Relaxed structures: BiVO4

One point defect at a time was put into BiVO4: O vacancy (3-fold site); O interstitial. The perfect cell has 48 atoms. Its lattice was held, and the atoms relaxed.

BiVO4 (Pnna), relaxed in HSE06:
{"group": "Pnna", "cell": {"a": 5.838, "b": 11.005, "c": 4.948}, "sites": [["Bi", "4c", 0.25, 0, 0.7903], ["O", "8e", 0.0827, 0.6028, 0.4008], ["O", "8e", 0.1542, 0.1969, 0.4853], ["V", "4d", 0.1747, 0.75, 0.25]]}

BiVO4 (Pnna), relaxed in r2SCAN+D3(BJ)-ATM:
{"group": "Pnna", "cell": {"a": 5.717, "b": 11.05, "c": 4.862}, "sites": [["Bi", "4c", 0.25, 0, 0.7752], ["O", "8e", 0.0857, 0.6021, 0.4025], ["O", "8e", 0.1467, 0.1967, 0.4919], ["V", "4d", 0.1734, 0.75, 0.25]]}

A neutral O vacancy (3-fold site) in BiVO4 (Pnna), 48-atom cell, relaxed in HSE06:
47
Lattice="-5.8376 0 4.9478 5.8376 0 4.9478 0 11.0054 0" pbc="T T T"
O -0.528 9.878 0.514
V -1.031 8.278 1.261
Bi 1.47 5.553 1.464
O -0.485 6.635 1.981
O -0.794 2.174 2.395
O 0.933 8.816 2.47
O -1.975 8.855 2.512
O 1.95 1.93 2.793
O 0.512 4.427 3.006
O -3.398 6.627 2.965
O 2.48 6.651 2.978
Bi -1.441 5.517 3.527
V -3.99 8.225 3.68
V 1.908 8.306 3.694
V 0.967 2.792 3.79
Bi -1.702 10.875 3.843
Bi 4.375 0.006 3.892
O 2.382 9.974 4.346
O -3.477 9.867 4.482
O -5.015 7.643 4.837
O 0.879 7.728 4.83
O -0.84 3.192 4.919
O -3.786 3.345 4.931
O 1.954 3.278 5.021
O 4.967 3.381 5.014
O -2.043 7.669 5.052
O 3.747 7.73 5.101
O -0.55 9.904 5.325
O -2.495 1.112 5.486
O 3.467 1.163 5.45
Bi 1.311 0.363 5.704
Bi -4.438 0.035 6.066
V -1.852 2.705 6.136
V -0.983 8.273 6.145
V 4.013 2.756 6.202
Bi 1.512 5.484 6.356
O -0.451 6.592 6.848
O -2.387 4.285 6.93
O 3.44 4.356 6.962
O -0.836 2.108 7.273
O -1.928 8.837 7.365
O 0.89 8.799 7.457
O 2.09 2.126 7.583
O 0.533 4.341 7.881
Bi -1.395 5.496 8.404
V 1.07 2.748 8.705
O 0.478 1.166 9.454

A neutral O vacancy (3-fold site) in BiVO4 (Pnna), 48-atom cell, relaxed in PBEsol:
47
Lattice="-5.735 0 4.8571 5.735 0 4.8571 0 11.01 0" pbc="T T T"
O -0.536 9.894 0.485
V -0.991 8.277 1.212
Bi 1.37 11.008 1.171
Bi 1.491 5.559 1.332
O -0.473 6.616 1.912
O -2.352 4.353 2.004
O -0.726 2.157 2.414
O 0.903 8.813 2.357
O -1.96 8.845 2.49
O 1.991 1.931 2.73
O 0.55 4.428 2.928
O -3.328 6.627 2.892
O 2.449 6.648 2.907
Bi -1.409 5.569 3.528
V -3.902 8.245 3.589
V 1.897 8.305 3.624
Bi 4.291 0.037 3.735
V 0.937 2.815 3.68
Bi -1.671 10.92 3.68
O 2.302 9.986 4.272
O -3.436 9.873 4.396
O -4.98 7.641 4.74
O 0.815 7.695 4.743
O -0.82 3.223 4.824
O -3.719 3.317 4.936
O 4.881 3.373 4.901
O -2.06 7.644 4.932
O 3.639 7.731 4.945
O 1.906 3.27 4.981
O -0.545 9.891 5.205
O -2.414 1.091 5.401
O 3.4 1.15 5.373
Bi 1.245 0.363 5.655
V -0.957 8.281 6.027
V -1.844 2.715 6.051
V 3.919 2.747 6.123
Bi 1.482 5.478 6.166
O -0.444 6.595 6.73
O -2.341 4.306 6.843
O -0.768 2.126 7.203
O 0.867 8.826 7.239
O -1.925 8.859 7.27
O 2.109 2.112 7.447
O 0.549 4.359 7.766
Bi -1.358 5.531 8.352
V 1.026 2.74 8.561
O 0.46 1.148 9.29

A neutral O vacancy (3-fold site) in BiVO4 (Pnna), 48-atom cell, relaxed in r2SCAN:
47
Lattice="-5.7606 0 4.8911 5.7606 0 4.8911 0 11.0646 0" pbc="T T T"
O -0.55 9.941 0.49
V -1.01 8.319 1.229
Bi 1.493 5.588 1.372
O -0.477 6.657 1.933
O -2.344 4.374 2.023
O -0.715 2.171 2.398
O 0.926 8.856 2.37
O -1.952 8.886 2.521
O 2.017 1.969 2.747
O 0.55 4.452 2.943
O -3.342 6.652 2.931
O 2.456 6.68 2.933
Bi -1.401 5.584 3.532
V -3.928 8.276 3.623
V 1.891 8.348 3.645
V 0.965 2.828 3.712
Bi -1.695 10.95 3.739
Bi 4.304 0.03 3.789
O 2.309 10.032 4.303
O -3.464 9.926 4.431
O 0.801 7.746 4.747
O -5.018 7.688 4.755
O -0.836 3.223 4.853
O 4.902 3.387 4.931
O -3.746 3.332 4.955
O 1.923 3.301 5.005
O -2.089 7.698 5.001
O 3.637 7.774 5.022
O -0.567 9.941 5.252
O -2.436 1.095 5.438
O 3.418 1.159 5.406
Bi 1.258 0.364 5.681
Bi -4.395 0.019 6.043
V -1.849 2.723 6.088
V -0.974 8.317 6.076
V 3.956 2.762 6.158
Bi 1.505 5.509 6.238
O -0.445 6.623 6.771
O -2.345 4.331 6.88
O -0.777 2.142 7.232
O 0.893 8.848 7.293
O -1.911 8.886 7.336
O 2.12 2.131 7.507
O 0.558 4.377 7.804
Bi -1.364 5.55 8.374
V 1.04 2.756 8.613
O 0.464 1.154 9.344

A neutral O vacancy (3-fold site) in BiVO4 (Pnna), 48-atom cell, relaxed in r2SCAN+D3(BJ)-ATM:
47
Lattice="-5.717 0 4.8619 5.717 0 4.8619 0 11.0503 0" pbc="T T T"
O -0.555 9.93 0.487
Bi 1.351 0.016 1.165
V -1.003 8.307 1.22
Bi 1.49 5.581 1.347
O -0.477 6.643 1.92
O -2.319 4.368 2.016
O 0.915 8.84 2.34
O -0.689 2.161 2.387
O -1.944 8.872 2.516
O 2.033 1.972 2.727
O 0.557 4.447 2.926
O -3.319 6.642 2.909
O 2.438 6.67 2.915
Bi -1.388 5.579 3.529
V -3.9 8.268 3.594
V 1.876 8.336 3.622
Bi 4.272 0.033 3.749
V 0.967 2.823 3.685
Bi -1.695 10.946 3.695
O 2.279 10.022 4.277
O -3.45 9.916 4.407
O -5.001 7.677 4.717
O 0.775 7.729 4.713
O -0.829 3.222 4.823
O -3.715 3.325 4.943
O 4.868 3.381 4.895
O 1.916 3.292 4.988
O -2.096 7.683 4.972
O 3.591 7.763 4.989
O -0.572 9.928 5.207
O -2.409 1.088 5.411
O 3.394 1.152 5.377
Bi 1.237 0.366 5.654
V -0.97 8.308 6.036
V -1.837 2.721 6.061
V 3.926 2.755 6.125
Bi 1.497 5.502 6.183
O -0.442 6.615 6.731
O -2.319 4.333 6.847
O -0.753 2.143 7.198
O 0.885 8.847 7.23
O -1.903 8.879 7.3
O 2.124 2.125 7.468
O 0.564 4.374 7.76
Bi -1.346 5.552 8.345
V 1.032 2.751 8.564
O 0.464 1.148 9.291

A neutral O interstitial in BiVO4 (Pnna), 48-atom cell, relaxed in HSE06:
49
Lattice="-5.8376 0 4.9478 5.8376 0 4.9478 0 11.0054 0" pbc="T T T"
V -1.064 8.218 1.179
Bi 1.437 5.484 1.338
O -0.505 6.627 1.941
O -2.387 4.301 2.178
O -2.029 8.798 2.364
O -0.83 2.102 2.532
O 0.942 8.843 2.482
O 1.906 2.147 2.573
O 0.492 4.369 2.908
O 2.427 6.617 2.881
O -3.375 6.591 3.058
V 0.673 2.641 3.471
Bi -1.392 5.57 3.579
V -3.973 8.219 3.708
V 1.914 8.245 3.669
Bi 4.339 0.051 3.881
Bi -1.496 10.999 3.9
O 0.398 1.023 4.436
O -3.471 9.825 4.448
O 2.417 9.884 4.453
O 2.839 3.659 4.775
O 0.883 7.644 4.78
O -5.025 7.651 4.832
O -3.779 3.272 4.932
O -0.984 3.298 4.934
O 3.745 7.62 4.985
O 1.524 3.257 5.053
O -2.055 7.687 5.06
O 5.208 3.438 5.235
O 5.302 9.851 5.381
O -2.477 1.072 5.452
O 3.484 1.227 5.461
O -0.495 9.843 5.462
Bi -4.454 10.933 5.96
Bi 1.4 10.962 5.966
V -1.966 2.743 6.114
V 4.011 2.844 6.121
V -1.02 8.232 6.214
Bi 1.516 5.447 6.442
O -2.479 4.379 6.838
O -0.473 6.588 6.883
O -0.986 2.198 7.325
O -1.988 8.81 7.409
O 0.922 8.774 7.424
O 2.053 2.081 7.565
O 0.521 4.313 7.936
Bi -1.55 5.494 8.402
V 1.065 2.723 8.673
O 0.429 1.123 9.388

A neutral O interstitial in BiVO4 (Pnna), 48-atom cell, relaxed in PBEsol:
49
Lattice="-5.735 0 4.8571 5.735 0 4.8571 0 11.01 0" pbc="T T T"
Bi 1.415 5.492 1.219
V -1.027 8.227 1.184
O -0.495 6.606 1.915
O -2.338 4.279 2.161
O -0.764 2.045 2.425
O -2 8.804 2.42
O 0.874 8.847 2.387
O 1.98 2.128 2.499
O 0.513 4.355 2.833
O 2.374 6.629 2.817
O -3.305 6.568 3.04
V 0.685 2.633 3.393
Bi -1.337 5.551 3.602
V 1.875 8.244 3.598
Bi 4.247 0.038 3.707
V -3.862 8.231 3.662
Bi -1.488 10.989 3.779
O 0.417 1.026 4.363
O -3.413 9.846 4.404
O 2.357 9.881 4.36
O 2.775 3.679 4.644
O 0.801 7.635 4.722
O -0.982 3.27 4.772
O -4.974 7.656 4.78
O -3.725 3.271 4.865
O 3.623 7.612 4.914
O 1.462 3.294 5.013
O -2.065 7.678 4.952
O 5.116 3.462 5.072
O 3.371 1.212 5.319
O 5.17 9.859 5.281
O -2.43 1.055 5.391
O -0.501 9.856 5.363
Bi -4.407 10.971 5.944
Bi 1.415 11.002 5.936
V -1.944 2.736 6.025
V 3.905 2.844 5.996
V -0.976 8.243 6.094
Bi 1.508 5.517 6.259
O -2.4 4.399 6.703
O -0.442 6.592 6.757
O -0.887 2.213 7.235
O 0.923 8.777 7.25
O -1.955 8.813 7.331
O 2.048 2.077 7.377
O 0.51 4.349 7.773
Bi -1.497 5.507 8.322
V 1.001 2.727 8.486
O 0.416 1.109 9.206

A neutral O interstitial in BiVO4 (Pnna), 48-atom cell, relaxed in r2SCAN:
49
Lattice="-5.7606 0 4.8911 5.7606 0 4.8911 0 11.0646 0" pbc="T T T"
V -1.037 8.269 1.194
Bi 1.434 5.523 1.272
O -0.496 6.642 1.928
O -2.342 4.316 2.155
O -0.771 2.083 2.448
O -2 8.842 2.426
O 0.897 8.879 2.41
O 1.974 2.147 2.525
O 0.518 4.382 2.862
O 2.389 6.654 2.857
O -3.327 6.613 3.032
V 0.693 2.651 3.418
Bi -1.359 5.584 3.589
V 1.879 8.287 3.628
V -3.897 8.272 3.677
Bi 4.275 0.04 3.772
Bi -1.502 11.054 3.817
O 0.411 1.022 4.375
O -3.438 9.89 4.429
O 2.364 9.933 4.397
O 2.779 3.68 4.688
O 0.806 7.686 4.744
O -0.992 3.286 4.823
O -4.999 7.695 4.789
O -3.74 3.291 4.898
O 1.464 3.276 5.045
O -2.082 7.714 5.001
O 3.644 7.665 4.96
O 5.137 3.461 5.11
O 5.196 9.912 5.326
O -2.437 1.064 5.421
O 3.399 1.219 5.363
O -0.517 9.902 5.387
Bi 1.397 11.052 5.942
V 3.935 2.856 6.035
Bi -4.414 11.017 5.961
V -1.943 2.749 6.068
V -0.997 8.283 6.134
Bi 1.506 5.527 6.315
O -2.404 4.416 6.768
O -0.453 6.628 6.807
O -0.891 2.221 7.269
O 0.921 8.826 7.305
O -1.964 8.853 7.369
O 2.069 2.096 7.454
O 0.526 4.365 7.825
Bi -1.493 5.535 8.36
V 1.026 2.741 8.554
O 0.43 1.115 9.278

A neutral O interstitial in BiVO4 (Pnna), 48-atom cell, relaxed in r2SCAN+D3(BJ)-ATM:
49
Lattice="-5.717 0 4.8619 5.717 0 4.8619 0 11.0503 0" pbc="T T T"
Bi 1.439 5.519 1.246
V -1.03 8.258 1.193
O -0.488 6.624 1.911
O -2.311 4.31 2.146
O -0.738 2.067 2.407
O -1.971 8.826 2.449
O 0.894 8.862 2.37
O 1.996 2.134 2.521
O 0.531 4.371 2.835
O 2.373 6.642 2.847
O -3.297 6.598 3.026
V 0.701 2.646 3.396
Bi -1.331 5.577 3.584
V 1.86 8.274 3.606
Bi 4.229 0.041 3.729
V -3.866 8.263 3.655
Bi -1.504 11.043 3.779
O 0.407 1.021 4.349
O -3.427 9.88 4.409
O 2.328 9.92 4.373
O 2.747 3.684 4.656
O -4.993 7.685 4.742
O 0.763 7.673 4.701
O -0.999 3.275 4.765
O -3.72 3.288 4.888
O 1.437 3.279 5.034
O -2.099 7.698 4.993
O 3.582 7.653 4.956
O 5.096 3.461 5.058
O 3.359 1.22 5.322
O 5.135 9.903 5.295
O -2.422 1.058 5.395
O -0.53 9.892 5.352
Bi -4.396 11.013 5.944
Bi 1.38 11.045 5.924
V -1.926 2.745 6.032
V 3.9 2.854 5.995
V -0.99 8.273 6.099
Bi 1.51 5.536 6.262
O -2.365 4.412 6.733
O -0.442 6.619 6.766
O -0.849 2.217 7.214
O 0.93 8.813 7.235
O 2.083 2.093 7.419
O -1.938 8.839 7.354
O 0.536 4.365 7.772
Bi -1.464 5.533 8.329
V 1.018 2.739 8.499
O 0.424 1.11 9.216
